Relaxed point defects in MgAl2Ge2Se6 (I-42m)

Each is one defect in a periodic cell, named by the atoms that it adds and removes. Nearby atoms may have rearranged, and its site needn't be the most stable one. Unless it was free, the lattice is the bulk crystal's, which may come from another functional.

One Ge vacancy (Al12Ge11Mg6Se36, net moment 2 μB), relaxed in r2SCAN+rVV10:
65
Lattice="-11.1988 0 0 0 11.1988 0 16.7982 -16.7982 -14.8198" pbc="T T T"
Al 13.845 -11.204 -14.797
Al 11.193 -8.552 -14.797
Se 9.546 -15.209 -13.829
Se 7.189 -12.852 -13.829
Se 15.34 -9.69 -13.696
Se 12.707 -7.058 -13.696
Se 12.47 -12.464 -13.268
Se 9.933 -9.927 -13.268
Ge 14.285 -14.268 -12.727
Ge 8.129 -8.113 -12.727
Mg 5.738 -11.323 -12.369
Mg 11.075 -5.461 -12.369
Ge 2.678 -8.521 -12.056
Se 4.414 -6.785 -11.391
Se 6.681 -4.518 -11.4
Se 7.164 -9.697 -10.975
Se 9.682 -7.117 -10.982
Se 1.501 -4.035 -10.975
Se 4.082 -1.517 -10.982
Al 5.642 -8.27 -9.85
Al 2.929 -5.557 -9.85
Al 8.186 -5.604 -9.899
Al 5.595 -3.013 -9.899
Se 4.047 -9.691 -8.812
Se 1.508 -7.152 -8.812
Se 9.652 -4.058 -8.826
Se 7.141 -1.546 -8.826
Se 6.887 -6.909 -8.291
Se 4.29 -4.312 -8.291
Ge 8.697 -8.694 -7.76
Ge 2.505 -2.502 -7.76
Mg -0.028 -5.593 -7.438
Mg 5.606 -0.028 -7.438
Ge -3.093 -3.093 -7.058
Ge 3.085 3.085 -7.049
Se -1.273 -1.273 -6.483
Se 1.281 1.281 -6.483
Se 1.521 -4.09 -6.025
Se 4.093 -1.541 -6.012
Se -4.09 1.521 -6.025
Se -1.541 4.093 -6.012
Al -0.006 -2.642 -4.931
Al -2.642 -0.006 -4.931
Al 2.668 0.022 -4.93
Al 0.022 2.668 -4.93
Se 4.108 1.565 -3.851
Se 1.565 4.108 -3.851
Se -1.539 -4.077 -3.814
Se -4.077 -1.539 -3.814
Se 1.267 -1.246 -3.388
Se -1.246 1.267 -3.388
Ge 3.069 -3.028 -2.789
Ge -3.028 3.069 -2.789
Mg -5.585 0.039 -2.461
Mg 0.039 5.614 -2.461
Ge -8.64 2.559 -2.057
Ge -2.499 8.7 -2.066
Se -6.822 4.377 -1.595
Se -4.305 6.894 -1.517
Se -4.041 1.527 -1.06
Se -9.672 7.158 -1.06
Se -1.461 4.078 -1.049
Se -7.121 9.738 -1.049
Al -5.64 2.968 0.001
Al -8.231 5.559 0.001
